Relaxed structures from a DFT study of Re on W's site in free-standing monolayer WSi2N4

They can include metastable forms and reference structures, such as a clean host or a free molecule. Learned potentials proposed many of the starting structures, and made any amorphous part.

A slab (N144ReSi72W35, charge -2, net moment 1 μB), relaxed in r2SCAN+rVV10:
252
Lattice="17.354 0 0 -8.677 15.029 0 0 0 23" pbc="T T F"
N 1.444 0.835 8.024
N 4.338 0.835 8.019
N 7.23 0.835 8.017
N 10.122 0.835 8.017
N 13.015 0.835 8.019
N 15.908 0.835 8.024
N -0.001 3.336 8.027
N 2.891 3.34 8.019
N 5.783 3.34 8.018
N 8.676 3.34 8.016
N 11.569 3.34 8.018
N 14.461 3.34 8.019
N -1.447 5.844 8.018
N 1.445 5.844 8.018
N 4.338 5.845 8.017
N 7.23 5.845 8.016
N 10.122 5.845 8.016
N 13.015 5.845 8.017
N -2.893 8.35 8.016
N -0.001 8.35 8.016
N 2.891 8.35 8.016
N 5.784 8.35 8.017
N 11.569 8.35 8.017
N 8.676 8.35 8.018
N -4.34 10.855 8.018
N -1.447 10.855 8.016
N 1.445 10.855 8.016
N 4.338 10.855 8.018
N 7.23 10.855 8.019
N 10.123 10.855 8.019
N -5.789 13.361 8.027
N -2.894 13.36 8.018
N -0.001 13.359 8.016
N 2.892 13.36 8.018
N 5.787 13.361 8.027
N 8.676 13.36 8.023
Si -0.001 1.668 8.533
Si 2.893 1.671 8.526
Si 5.785 1.671 8.529
Si 8.676 1.67 8.527
Si 11.567 1.671 8.529
Si 14.459 1.671 8.526
Si -1.448 4.176 8.529
Si 1.446 4.176 8.529
Si 4.338 4.176 8.529
Si 7.23 4.175 8.527
Si 10.122 4.175 8.527
Si 13.014 4.176 8.529
Si -2.894 6.68 8.526
Si -0.001 6.68 8.528
Si 2.892 6.68 8.526
Si 5.784 6.68 8.527
Si 8.676 6.68 8.527
Si 11.568 6.68 8.527
Si -4.339 9.184 8.526
Si -1.447 9.185 8.526
Si 1.445 9.185 8.526
Si 4.337 9.184 8.526
Si 7.23 9.184 8.529
Si 10.123 9.184 8.529
Si -5.785 11.689 8.529
Si -2.893 11.689 8.528
Si -0.001 11.689 8.526
Si 2.891 11.689 8.528
Si 5.784 11.689 8.529
Si 8.676 11.688 8.526
Si -7.234 14.196 8.533
Si -4.339 14.195 8.529
Si -1.447 14.195 8.526
Si 1.445 14.195 8.526
Si 4.337 14.195 8.529
Si 7.232 14.195 8.533
N -0.001 1.672 10.267
N 2.891 1.67 10.254
N 5.786 1.669 10.254
N 8.676 1.671 10.253
N 11.566 1.669 10.254
N 14.461 1.67 10.254
N -1.447 4.177 10.255
N 1.445 4.177 10.255
N 4.338 4.178 10.254
N 7.23 4.175 10.253
N 10.122 4.175 10.252
N 13.015 4.178 10.254
N -2.893 6.681 10.252
N -0.001 6.683 10.254
N 2.891 6.681 10.252
N 5.784 6.68 10.253
N 8.676 6.68 10.253
N 11.568 6.68 10.253
N -4.338 9.184 10.252
N -1.447 9.185 10.252
N 1.445 9.185 10.252
N 4.336 9.184 10.252
N 7.228 9.183 10.254
N 10.125 9.183 10.254
N -5.784 11.689 10.255
N -2.89 11.688 10.254
N -0.001 11.689 10.252
N 2.888 11.688 10.254
N 5.782 11.689 10.255
N 8.676 11.69 10.253
N -7.231 14.194 10.267
N -4.338 14.194 10.255
N -1.446 14.193 10.252
N 1.444 14.193 10.252
N 4.336 14.194 10.255
N 7.229 14.194 10.267
Re -0.001 0.001 11.5
W 2.902 0.006 11.5
W 8.676 0 11.5
W 14.45 0.006 11.5
W 1.456 2.512 11.5
W 4.338 2.505 11.5
W 7.231 2.506 11.5
W 10.121 2.506 11.5
W 13.014 2.505 11.5
W 15.896 2.512 11.5
W -2.892 5.014 11.5
W -0.001 5.014 11.5
W 2.89 5.014 11.5
W 5.785 5.01 11.5
W 8.676 5.01 11.5
W 11.567 5.01 11.5
W -4.339 7.515 11.5
W -1.448 7.517 11.5
W 1.446 7.517 11.5
W 4.337 7.515 11.5
W 7.23 7.513 11.5
W 10.122 7.513 11.5
W -5.781 10.019 11.5
W -2.892 10.018 11.5
W -0.001 10.02 11.5
W 2.89 10.018 11.5
W 5.779 10.019 11.5
W 8.676 10.019 11.5
W -4.336 12.523 11.5
W -1.444 12.524 11.5
W 1.443 12.524 11.5
W 4.335 12.523 11.5
W 7.23 12.512 11.5
W 10.123 12.512 11.5
W -2.89 15.026 11.5
W 2.888 15.026 11.5
N -0.001 1.672 12.733
N 2.891 1.67 12.746
N 5.786 1.669 12.746
N 8.676 1.671 12.747
N 11.566 1.669 12.746
N 14.461 1.67 12.746
N -1.447 4.177 12.745
N 1.445 4.177 12.745
N 4.338 4.178 12.746
N 7.23 4.175 12.747
N 10.122 4.175 12.748
N 13.015 4.178 12.746
N -2.893 6.681 12.748
N -0.001 6.683 12.746
N 2.891 6.681 12.748
N 5.784 6.68 12.747
N 8.676 6.68 12.748
N 11.568 6.68 12.747
N -4.338 9.184 12.748
N -1.447 9.185 12.748
N 1.445 9.185 12.748
N 4.336 9.184 12.748
N 7.228 9.183 12.746
N 10.125 9.183 12.746
N -5.784 11.689 12.745
N -2.89 11.688 12.746
N -0.001 11.689 12.748
N 2.889 11.688 12.746
N 5.782 11.689 12.745
N 8.676 11.69 12.746
N -7.231 14.194 12.733
N -4.338 14.194 12.745
N -1.446 14.193 12.748
N 1.444 14.193 12.748
N 4.336 14.194 12.744
N 7.229 14.194 12.733
Si -0.001 1.668 14.467
Si 2.893 1.671 14.473
Si 5.785 1.671 14.471
Si 8.676 1.67 14.473
Si 11.567 1.671 14.471
Si 14.459 1.671 14.473
Si -1.448 4.176 14.471
Si 1.446 4.176 14.471
Si 4.338 4.176 14.471
Si 7.23 4.175 14.473
Si 10.122 4.175 14.473
Si 13.014 4.176 14.471
Si -2.894 6.68 14.474
Si -0.001 6.68 14.472
Si 2.892 6.68 14.474
Si 5.784 6.68 14.473
Si 8.676 6.68 14.473
Si 11.568 6.68 14.473
Si -4.339 9.184 14.474
Si -1.447 9.185 14.474
Si 1.445 9.185 14.474
Si 4.337 9.184 14.474
Si 7.23 9.184 14.471
Si 10.123 9.184 14.471
Si -5.785 11.689 14.471
Si -2.893 11.689 14.472
Si -0.001 11.689 14.474
Si 2.891 11.689 14.472
Si 5.784 11.689 14.471
Si 8.676 11.688 14.473
Si -7.234 14.195 14.467
Si -4.339 14.195 14.471
Si -1.447 14.195 14.474
Si 1.445 14.195 14.473
Si 4.337 14.195 14.47
Si 7.232 14.196 14.467
N 1.444 0.835 14.976
N 4.337 0.835 14.981
N 7.23 0.835 14.983
N 10.122 0.835 14.983
N 13.015 0.835 14.981
N 15.908 0.835 14.976
N -0.001 3.336 14.973
N 2.891 3.34 14.981
N 5.783 3.34 14.982
N 8.676 3.34 14.984
N 11.569 3.34 14.982
N 14.461 3.34 14.981
N -1.447 5.844 14.982
N 1.445 5.844 14.982
N 4.337 5.845 14.983
N 7.23 5.845 14.984
N 10.122 5.845 14.984
N 13.015 5.845 14.983
N -2.893 8.35 14.984
N -0.001 8.35 14.984
N 2.891 8.35 14.984
N 5.784 8.35 14.983
N 11.569 8.35 14.983
N 8.676 8.35 14.982
N -4.34 10.856 14.982
N -1.447 10.855 14.984
N 1.446 10.855 14.984
N 4.338 10.856 14.982
N 7.23 10.855 14.981
N 10.123 10.855 14.981
N -5.789 13.362 14.973
N -2.894 13.36 14.982
N -0.001 13.359 14.984
N 2.893 13.36 14.982
N 5.787 13.362 14.973
N 8.676 13.361 14.976

A slab (N144ReSi72W35, charge -2, net moment 3 μB), relaxed in r2SCAN+rVV10:
252
Lattice="17.354 0 0 -8.677 15.029 0 0 0 23" pbc="T T F"
N 1.444 0.834 8.009
N 4.335 0.835 8.019
N 7.229 0.836 8.018
N 10.123 0.836 8.018
N 13.017 0.835 8.019
N 15.908 0.834 8.009
N 2.889 3.34 8.018
N 5.782 3.339 8.018
N 8.676 3.339 8.017
N 11.57 3.339 8.018
N 14.463 3.34 8.017
N -0.001 3.352 7.997
N -1.447 5.849 8.016
N 1.445 5.849 8.016
N 4.336 5.844 8.017
N 7.229 5.843 8.016
N 10.123 5.843 8.016
N 13.016 5.844 8.017
N 5.782 8.347 8.015
N 8.676 8.346 8.016
N 11.57 8.347 8.015
N -2.893 8.351 8.016
N -0.001 8.354 8.015
N 2.891 8.351 8.016
N 7.229 10.849 8.011
N 10.123 10.849 8.011
N -4.339 10.855 8.013
N -1.448 10.857 8.017
N 1.446 10.857 8.017
N 4.337 10.855 8.013
N -5.791 13.361 8.022
N -2.896 13.361 8.019
N -0.001 13.361 8.018
N 2.894 13.361 8.019
N 5.789 13.361 8.022
N 8.676 13.352 8.012
Si -0.001 1.679 8.498
Si 2.887 1.669 8.525
Si 5.781 1.669 8.527
Si 8.676 1.669 8.526
Si 11.571 1.669 8.527
Si 14.465 1.669 8.525
Si -1.446 4.179 8.522
Si 1.444 4.179 8.522
Si 4.336 4.174 8.526
Si 7.229 4.174 8.526
Si 10.123 4.174 8.526
Si 13.016 4.174 8.526
Si -2.894 6.682 8.525
Si -0.001 6.684 8.525
Si 2.892 6.682 8.525
Si 5.783 6.679 8.525
Si 8.676 6.678 8.525
Si 11.569 6.679 8.525
Si -4.34 9.186 8.524
Si -1.448 9.188 8.525
Si 1.446 9.188 8.525
Si 4.338 9.186 8.524
Si 7.229 9.182 8.524
Si 10.123 9.182 8.524
Si -5.788 11.688 8.523
Si -2.895 11.691 8.526
Si -0.001 11.692 8.526
Si 2.893 11.691 8.526
Si 5.786 11.688 8.523
Si 8.676 11.683 8.521
Si -7.24 14.193 8.534
Si -4.345 14.194 8.528
Si -1.449 14.195 8.526
Si 1.447 14.195 8.526
Si 4.343 14.194 8.528
Si 7.238 14.193 8.534
N -0.001 1.712 10.224
N -5.789 11.684 10.248
N 5.787 11.684 10.248
N 8.676 11.666 10.246
N 2.883 1.666 10.253
N 5.78 1.668 10.254
N 8.676 1.668 10.253
N 11.572 1.668 10.254
N 14.469 1.666 10.253
N -1.445 4.182 10.251
N 1.443 4.182 10.251
N 4.335 4.174 10.253
N 7.229 4.172 10.252
N 10.123 4.172 10.252
N 13.017 4.174 10.253
N -2.894 6.683 10.252
N -0.001 6.686 10.252
N 2.892 6.683 10.252
N 5.783 6.677 10.252
N 8.676 6.675 10.252
N 11.569 6.677 10.252
N -4.339 9.184 10.251
N -1.447 9.188 10.252
N 1.445 9.188 10.252
N 4.337 9.184 10.251
N 7.228 9.177 10.251
N 10.124 9.177 10.251
N -2.896 11.69 10.253
N -0.001 11.691 10.253
N 2.894 11.69 10.252
N -7.256 14.191 10.257
N -4.349 14.193 10.256
N -1.449 14.195 10.253
N 1.447 14.195 10.253
N 4.347 14.193 10.255
N 7.254 14.191 10.257
W 8.676 -0.001 11.5
Re -0.001 0.09 11.5
W -1.442 2.516 11.5
W 1.44 2.516 11.5
W 4.331 2.502 11.5
W 7.228 2.503 11.5
W 10.124 2.503 11.5
W 13.021 2.502 11.5
W -2.892 5.013 11.5
W -0.001 5.019 11.5
W 2.89 5.013 11.5
W 5.782 5.007 11.5
W 8.676 5.006 11.5
W 11.57 5.007 11.5
W -4.34 7.516 11.5
W -1.448 7.519 11.5
W 1.446 7.519 11.5
W 4.338 7.516 11.5
W 7.229 7.51 11.5
W 10.123 7.51 11.5
W -2.894 10.021 11.5
W -0.001 10.022 11.5
W 2.892 10.021 11.5
W 5.784 10.017 11.5
W 8.676 10.006 11.5
W 11.568 10.017 11.5
W -4.347 12.522 11.5
W -1.449 12.525 11.5
W 1.447 12.525 11.5
W 4.345 12.522 11.5
W 7.243 12.5 11.5
W 10.109 12.5 11.5
W -5.8 15.025 11.5
W -2.899 15.026 11.5
W 2.897 15.026 11.5
W 5.798 15.025 11.5
N 2.883 1.666 12.747
N 5.78 1.668 12.746
N 8.676 1.668 12.747
N 11.572 1.668 12.746
N 14.469 1.666 12.747
N -1.445 4.182 12.749
N 1.443 4.182 12.749
N 4.335 4.174 12.747
N 7.229 4.172 12.748
N 10.123 4.172 12.748
N 13.017 4.174 12.747
N -2.894 6.683 12.748
N -0.001 6.686 12.748
N 2.892 6.683 12.748
N 5.783 6.677 12.748
N 8.676 6.675 12.748
N 11.569 6.677 12.748
N -4.339 9.184 12.749
N -1.447 9.188 12.748
N 1.445 9.188 12.748
N 4.337 9.184 12.749
N 7.228 9.177 12.749
N 10.124 9.177 12.749
N -2.896 11.69 12.748
N -0.001 11.691 12.747
N 2.894 11.69 12.747
N -7.256 14.191 12.743
N -4.349 14.193 12.745
N -1.449 14.195 12.747
N 1.447 14.195 12.747
N 4.347 14.193 12.745
N 7.254 14.191 12.743
N -0.001 1.712 12.776
N -5.789 11.684 12.752
N 5.787 11.684 12.752
N 8.676 11.666 12.754
Si -0.001 1.679 14.502
Si 2.887 1.669 14.475
Si 5.781 1.669 14.473
Si 8.676 1.669 14.474
Si 11.571 1.669 14.473
Si 14.465 1.669 14.475
Si -1.446 4.179 14.478
Si 1.444 4.179 14.478
Si 4.336 4.174 14.474
Si 7.229 4.174 14.474
Si 10.123 4.174 14.474
Si 13.016 4.174 14.474
Si -2.894 6.682 14.475
Si -0.001 6.684 14.475
Si 2.892 6.682 14.475
Si 5.783 6.679 14.475
Si 8.676 6.678 14.475
Si 11.569 6.679 14.475
Si -4.34 9.186 14.476
Si -1.448 9.188 14.475
Si 1.446 9.188 14.475
Si 4.338 9.186 14.476
Si 7.229 9.182 14.476
Si 10.123 9.182 14.476
Si -5.788 11.688 14.477
Si -2.895 11.691 14.474
Si -0.001 11.692 14.474
Si 2.893 11.691 14.474
Si 5.786 11.688 14.477
Si 8.676 11.683 14.479
Si -7.24 14.193 14.466
Si -4.345 14.194 14.472
Si -1.449 14.195 14.474
Si 1.447 14.195 14.474
Si 4.343 14.194 14.472
Si 7.238 14.193 14.466
N 1.444 0.834 14.991
N 4.335 0.835 14.981
N 7.229 0.836 14.982
N 10.123 0.836 14.982
N 13.017 0.835 14.981
N 15.908 0.834 14.991
N 2.889 3.34 14.982
N 5.782 3.339 14.982
N 8.676 3.339 14.983
N 11.57 3.339 14.982
N 14.463 3.34 14.983
N -0.001 3.352 15.003
N -1.447 5.849 14.984
N 1.445 5.849 14.984
N 4.336 5.844 14.983
N 7.229 5.843 14.984
N 10.123 5.843 14.984
N 13.016 5.844 14.983
N 5.782 8.347 14.985
N 8.676 8.346 14.984
N 11.57 8.347 14.985
N -2.893 8.351 14.984
N -0.001 8.354 14.985
N 2.891 8.351 14.984
N 7.229 10.849 14.989
N 10.123 10.849 14.989
N -4.339 10.855 14.987
N -1.448 10.857 14.983
N 1.446 10.857 14.983
N 4.337 10.855 14.987
N -5.791 13.36 14.978
N -2.896 13.361 14.981
N -0.001 13.361 14.982
N 2.894 13.361 14.981
N 5.789 13.361 14.978
N 8.676 13.352 14.988

A slab (N144ReSi72W35, charge -1, net moment 2 μB), relaxed in HSE06:
252
Lattice="17.3367 0 0 -8.6683 15.014 0 0 0 23" pbc="T T F"
N 1.443 0.834 8.035
N 4.333 0.834 8.031
N 7.223 0.834 8.029
N 10.113 0.834 8.029
N 13.002 0.834 8.031
N 15.892 0.834 8.035
N -0.001 3.333 8.04
N 2.889 3.336 8.031
N 5.778 3.337 8.03
N 8.668 3.337 8.029
N 11.557 3.337 8.03
N 14.447 3.336 8.031
N -1.445 5.838 8.03
N 1.444 5.838 8.03
N 4.333 5.839 8.029
N 7.223 5.839 8.029
N 10.113 5.839 8.029
N 13.002 5.839 8.029
N -2.89 8.341 8.028
N -0.001 8.341 8.028
N 2.889 8.341 8.028
N 5.778 8.341 8.029
N 8.668 8.341 8.03
N 11.557 8.341 8.029
N -4.336 10.844 8.03
N -1.446 10.844 8.028
N 1.444 10.844 8.028
N 4.334 10.844 8.03
N 7.223 10.844 8.031
N 10.112 10.844 8.031
N -5.783 13.348 8.04
N -2.891 13.346 8.03
N -0.001 13.346 8.028
N 2.89 13.346 8.03
N 5.782 13.348 8.04
N 8.668 13.347 8.034
Si -0.001 1.666 8.535
Si 2.891 1.67 8.532
Si 5.78 1.669 8.533
Si 8.668 1.669 8.532
Si 11.556 1.669 8.533
Si 14.445 1.67 8.532
Si -1.447 4.172 8.534
Si 1.446 4.172 8.534
Si 4.335 4.172 8.533
Si 7.223 4.171 8.531
Si 10.112 4.171 8.531
Si 13.001 4.172 8.533
Si -2.89 6.674 8.532
Si -0.001 6.674 8.532
Si 2.889 6.674 8.532
Si 5.779 6.673 8.532
Si 8.668 6.673 8.531
Si 11.557 6.673 8.532
Si -4.335 9.175 8.532
Si -1.445 9.176 8.531
Si 1.444 9.176 8.531
Si 4.333 9.175 8.532
Si 7.223 9.174 8.533
Si 10.113 9.174 8.533
Si -5.779 11.676 8.534
Si -2.889 11.677 8.532
Si -0.001 11.678 8.531
Si 2.888 11.677 8.532
Si 5.778 11.676 8.534
Si 8.668 11.676 8.532
Si -7.226 14.181 8.534
Si -4.333 14.181 8.534
Si -1.445 14.18 8.532
Si 1.444 14.18 8.532
Si 4.332 14.181 8.534
Si 7.225 14.181 8.534
N -0.001 1.665 10.273
N 2.887 1.668 10.262
N 5.778 1.668 10.261
N 8.668 1.668 10.261
N 11.557 1.668 10.261
N 14.448 1.668 10.262
N -1.444 4.172 10.263
N 1.443 4.172 10.263
N 4.333 4.171 10.261
N 7.224 4.171 10.26
N 10.111 4.171 10.26
N 13.002 4.171 10.261
N -2.891 6.675 10.26
N -0.001 6.674 10.261
N 2.89 6.675 10.26
N 5.778 6.673 10.261
N 8.668 6.672 10.26
N 11.558 6.673 10.261
N -4.334 9.174 10.26
N -1.444 9.176 10.26
N 1.443 9.176 10.26
N 4.333 9.174 10.26
N 7.223 9.176 10.262
N 10.112 9.176 10.262
N -5.778 11.678 10.263
N -2.889 11.677 10.261
N -0.001 11.676 10.26
N 2.888 11.677 10.261
N 5.777 11.678 10.263
N 8.668 11.68 10.262
N -7.228 14.182 10.273
N -4.334 14.179 10.263
N -1.444 14.18 10.26
N 1.443 14.18 10.26
N 4.333 14.179 10.263
N 7.226 14.182 10.273
Re -0.001 0 11.5
W 2.896 0.002 11.5
W 5.781 -0.001 11.5
W 8.668 0 11.5
W 11.554 -0.001 11.5
W 14.44 0.002 11.5
W 1.449 2.508 11.5
W 4.334 2.503 11.5
W 7.224 2.503 11.5
W 10.112 2.503 11.5
W 13.002 2.503 11.5
W 15.886 2.508 11.5
W -2.89 5.008 11.5
W -0.001 5.009 11.5
W 2.889 5.008 11.5
W 5.779 5.005 11.5
W 8.668 5.005 11.5
W 11.556 5.005 11.5
W -4.335 7.507 11.5
W -1.446 7.509 11.5
W 1.445 7.509 11.5
W 4.333 7.507 11.5
W 7.223 7.506 11.5
W 10.112 7.506 11.5
W -5.777 10.008 11.5
W -2.889 10.008 11.5
W -0.001 10.01 11.5
W 2.888 10.008 11.5
W 5.776 10.008 11.5
W 8.668 10.01 11.5
W -4.332 12.51 11.5
W -1.444 12.511 11.5
W 1.442 12.511 11.5
W 4.33 12.51 11.5
W 7.221 12.505 11.5
W 10.114 12.505 11.5
N -0.001 1.665 12.727
N 2.887 1.668 12.738
N 5.778 1.668 12.739
N 8.668 1.668 12.739
N 11.557 1.668 12.739
N 14.448 1.668 12.738
N -1.444 4.172 12.737
N 1.443 4.172 12.737
N 4.333 4.171 12.739
N 7.224 4.171 12.74
N 10.111 4.171 12.74
N 13.002 4.171 12.739
N -2.891 6.675 12.74
N -0.001 6.674 12.739
N 2.89 6.675 12.74
N 5.778 6.673 12.739
N 8.668 6.672 12.74
N 11.558 6.673 12.739
N -4.334 9.174 12.74
N -1.444 9.176 12.74
N 1.443 9.176 12.74
N 4.333 9.174 12.74
N 7.223 9.176 12.738
N 10.112 9.176 12.739
N -5.778 11.678 12.737
N -2.889 11.677 12.739
N -0.001 11.676 12.74
N 2.888 11.677 12.739
N 5.777 11.678 12.737
N 8.668 11.68 12.738
N -7.228 14.182 12.727
N -4.334 14.179 12.737
N -1.444 14.18 12.74
N 1.443 14.18 12.74
N 4.333 14.179 12.737
N 7.226 14.182 12.727
Si -0.001 1.666 14.465
Si 2.891 1.67 14.468
Si 5.78 1.669 14.467
Si 8.668 1.669 14.468
Si 11.556 1.669 14.467
Si 14.445 1.67 14.468
Si -1.447 4.172 14.466
Si 1.446 4.172 14.466
Si 4.335 4.172 14.467
Si 7.223 4.171 14.469
Si 10.112 4.171 14.469
Si 13.001 4.172 14.467
Si -2.89 6.674 14.468
Si -0.001 6.674 14.468
Si 2.889 6.674 14.468
Si 5.779 6.673 14.468
Si 8.668 6.673 14.469
Si 11.557 6.673 14.468
Si -4.335 9.175 14.468
Si -1.445 9.176 14.469
Si 1.444 9.176 14.469
Si 4.333 9.175 14.468
Si 7.223 9.174 14.467
Si 10.113 9.174 14.467
Si -5.779 11.676 14.466
Si -2.889 11.677 14.468
Si -0.001 11.678 14.469
Si 2.888 11.677 14.468
Si 5.778 11.676 14.466
Si 8.668 11.676 14.468
Si -7.226 14.181 14.466
Si -4.333 14.181 14.466
Si -1.445 14.18 14.468
Si 1.444 14.18 14.468
Si 4.332 14.181 14.466
Si 7.225 14.181 14.466
N 1.443 0.834 14.965
N 4.333 0.834 14.969
N 7.223 0.834 14.971
N 10.113 0.834 14.971
N 13.002 0.834 14.969
N 15.892 0.834 14.965
N -0.001 3.333 14.96
N 2.889 3.336 14.969
N 5.778 3.337 14.97
N 8.668 3.337 14.971
N 11.557 3.337 14.971
N 14.447 3.336 14.969
N -1.445 5.838 14.97
N 1.444 5.838 14.97
N 4.333 5.839 14.971
N 7.223 5.839 14.971
N 10.113 5.839 14.971
N 13.002 5.839 14.971
N -2.89 8.341 14.972
N -0.001 8.341 14.972
N 2.889 8.341 14.972
N 5.778 8.341 14.971
N 8.668 8.341 14.97
N 11.557 8.341 14.971
N -4.336 10.844 14.97
N -1.446 10.844 14.972
N 1.444 10.844 14.972
N 4.334 10.844 14.97
N 7.223 10.844 14.969
N 10.112 10.844 14.969
N -5.783 13.348 14.96
N -2.891 13.346 14.97
N -0.001 13.346 14.972
N 2.89 13.346 14.97
N 5.782 13.348 14.96
N 8.668 13.347 14.966

A slab (N144ReSi72W35, charge +1), relaxed in rev-vdW-DF2:
252
Lattice="17.4433 0 0 -8.7216 15.1063 0 0 0 23" pbc="T T F"
N 1.453 0.839 8.009
N 4.36 0.84 8.011
N 7.268 0.84 8.01
N 10.175 0.84 8.01
N 13.083 0.84 8.012
N 15.99 0.838 8.01
N 0 3.353 8.02
N 2.907 3.356 8.012
N 5.815 3.357 8.009
N 8.722 3.357 8.01
N 11.629 3.357 8.01
N 14.536 3.356 8.012
N -1.453 5.872 8.013
N 1.454 5.872 8.013
N 4.361 5.874 8.01
N 7.268 5.875 8.01
N 10.175 5.875 8.01
N 13.082 5.874 8.01
N -2.908 8.392 8.011
N 0 8.392 8.011
N 2.908 8.392 8.011
N 5.815 8.392 8.01
N 8.722 8.392 8.009
N 11.628 8.392 8.01
N -4.363 10.911 8.013
N -1.454 10.91 8.011
N 1.454 10.91 8.011
N 4.363 10.911 8.013
N 7.269 10.911 8.011
N 10.174 10.911 8.011
N -5.818 13.43 8.019
N -2.909 13.429 8.013
N 0 13.428 8.011
N 2.909 13.429 8.013
N 5.818 13.43 8.02
N 8.721 13.429 8.009
Si 0 1.677 8.491
Si 2.909 1.68 8.499
Si 5.816 1.68 8.501
Si 8.722 1.679 8.501
Si 11.627 1.68 8.501
Si 14.534 1.68 8.499
Si -1.456 4.197 8.503
Si 1.456 4.197 8.503
Si 4.363 4.197 8.501
Si 7.269 4.197 8.501
Si 10.174 4.197 8.501
Si 13.08 4.197 8.501
Si -2.908 6.714 8.502
Si 0 6.714 8.502
Si 2.908 6.714 8.502
Si 5.815 6.713 8.501
Si 8.722 6.713 8.501
Si 11.628 6.713 8.501
Si -4.361 9.23 8.502
Si -1.454 9.232 8.502
Si 1.454 9.232 8.502
Si 4.361 9.23 8.502
Si 7.268 9.229 8.501
Si 10.175 9.229 8.5
Si -5.815 11.747 8.502
Si -2.907 11.749 8.502
Si 0 11.75 8.502
Si 2.907 11.749 8.502
Si 5.815 11.747 8.503
Si 8.722 11.747 8.498
Si -7.27 14.268 8.491
Si -4.359 14.269 8.502
Si -1.453 14.268 8.502
Si 1.453 14.268 8.502
Si 4.359 14.269 8.503
Si 7.27 14.268 8.49
N 2.899 1.674 10.248
N 5.812 1.679 10.247
N 8.722 1.679 10.247
N 11.631 1.679 10.247
N 14.544 1.674 10.249
N 4.36 4.194 10.247
N 7.268 4.196 10.247
N 10.176 4.196 10.247
N 13.083 4.194 10.247
N -2.908 6.712 10.248
N 0 6.712 10.248
N 2.908 6.712 10.248
N 5.815 6.714 10.247
N 8.722 6.714 10.247
N 11.628 6.714 10.247
N -4.362 9.232 10.248
N -1.454 9.231 10.248
N 1.454 9.231 10.248
N 4.362 9.232 10.248
N 7.27 9.234 10.247
N 10.174 9.234 10.247
N -5.818 11.752 10.25
N -2.909 11.75 10.248
N 0 11.75 10.248
N 2.909 11.75 10.248
N 5.818 11.752 10.25
N 8.722 11.759 10.248
N -4.365 14.269 10.25
N -1.455 14.268 10.248
N 1.455 14.268 10.248
N 0 1.671 10.252
N -1.453 4.191 10.25
N 1.453 4.191 10.25
N -7.275 14.271 10.251
N 4.365 14.269 10.25
N 7.275 14.271 10.252
Re 0 0 11.5
W 5.814 0.002 11.5
W 8.722 0.001 11.5
W 11.63 0.002 11.5
W -1.449 2.517 11.5
W 1.449 2.517 11.5
W 4.358 2.516 11.5
W 7.268 2.518 11.5
W 10.176 2.518 11.5
W 13.085 2.516 11.5
W 0 5.035 11.5
W 2.908 5.034 11.5
W 5.815 5.035 11.5
W 8.722 5.035 11.5
W 11.629 5.035 11.5
W 14.535 5.034 11.5
W -4.362 7.553 11.5
W -1.454 7.552 11.5
W 1.454 7.552 11.5
W 4.362 7.553 11.5
W 7.269 7.553 11.5
W 10.175 7.553 11.5
W -2.908 10.071 11.5
W 0 10.071 11.5
W 2.908 10.071 11.5
W 5.816 10.071 11.5
W 8.722 10.074 11.5
W 11.627 10.071 11.5
W -7.267 12.593 11.5
W -4.361 12.589 11.5
W -1.454 12.589 11.5
W 1.454 12.589 11.5
W 4.361 12.589 11.5
W 7.267 12.593 11.5
W -5.818 15.103 11.5
W 5.818 15.103 11.5
N 0 1.67 12.748
N -5.818 11.753 12.749
N 5.818 11.752 12.75
N -7.275 14.271 12.748
N -4.365 14.269 12.75
N 7.275 14.271 12.748
N 2.899 1.673 12.752
N 5.812 1.679 12.753
N 8.722 1.679 12.752
N 11.631 1.679 12.753
N 14.544 1.674 12.752
N -1.453 4.191 12.75
N 1.453 4.191 12.75
N 4.36 4.194 12.753
N 7.268 4.196 12.753
N 10.176 4.196 12.753
N 13.083 4.194 12.753
N -2.908 6.712 12.752
N 0 6.712 12.752
N 2.908 6.712 12.752
N 5.815 6.714 12.752
N 8.722 6.714 12.753
N 11.628 6.714 12.752
N -4.363 9.232 12.752
N -1.454 9.231 12.752
N 1.454 9.231 12.752
N 4.363 9.232 12.752
N 7.27 9.234 12.752
N 10.174 9.234 12.752
N -2.909 11.75 12.752
N 0 11.75 12.752
N 2.909 11.75 12.752
N 8.722 11.759 12.751
N -1.455 14.268 12.752
N 1.455 14.268 12.752
N 4.365 14.269 12.75
Si 0 1.677 14.509
Si 2.91 1.68 14.501
Si 5.816 1.68 14.499
Si 8.722 1.679 14.499
Si 11.627 1.68 14.499
Si 14.534 1.68 14.501
Si -1.456 4.197 14.498
Si 1.456 4.197 14.497
Si 4.363 4.197 14.499
Si 7.269 4.197 14.499
Si 10.174 4.197 14.499
Si 13.08 4.197 14.499
Si -2.908 6.714 14.498
Si 0 6.714 14.498
Si 2.908 6.714 14.498
Si 5.815 6.713 14.498
Si 8.722 6.713 14.499
Si 11.628 6.713 14.499
Si -4.361 9.231 14.498
Si -1.454 9.232 14.498
Si 1.454 9.232 14.498
Si 4.361 9.231 14.498
Si 7.269 9.229 14.499
Si 10.175 9.229 14.499
Si -5.815 11.747 14.497
Si -2.907 11.749 14.497
Si 0 11.75 14.497
Si 2.907 11.749 14.497
Si 5.815 11.747 14.497
Si 8.722 11.747 14.501
Si -7.27 14.268 14.509
Si -4.359 14.269 14.497
Si -1.453 14.268 14.498
Si 1.453 14.268 14.498
Si 4.359 14.269 14.497
Si 7.27 14.268 14.509
N 1.453 0.839 14.99
N 4.36 0.84 14.988
N 7.268 0.84 14.989
N 10.176 0.84 14.99
N 13.083 0.84 14.988
N 15.99 0.839 14.991
N 0 3.353 14.98
N 2.907 3.356 14.988
N 5.815 3.357 14.99
N 8.722 3.357 14.99
N 11.629 3.357 14.991
N 14.536 3.356 14.988
N -1.454 5.872 14.987
N 1.454 5.872 14.987
N 4.361 5.874 14.989
N 7.268 5.875 14.99
N 10.175 5.875 14.99
N 13.082 5.874 14.99
N -2.908 8.392 14.989
N 0 8.392 14.989
N 2.908 8.392 14.989
N 5.815 8.392 14.989
N 8.722 8.392 14.99
N 11.628 8.393 14.989
N -4.363 10.911 14.987
N -1.454 10.911 14.988
N 1.454 10.911 14.989
N 4.363 10.911 14.987
N 7.269 10.911 14.988
N 10.174 10.911 14.988
N -5.818 13.43 14.979
N -2.909 13.429 14.987
N 0 13.428 14.989
N 2.909 13.429 14.987
N 5.818 13.43 14.98
N 8.722 13.429 14.99
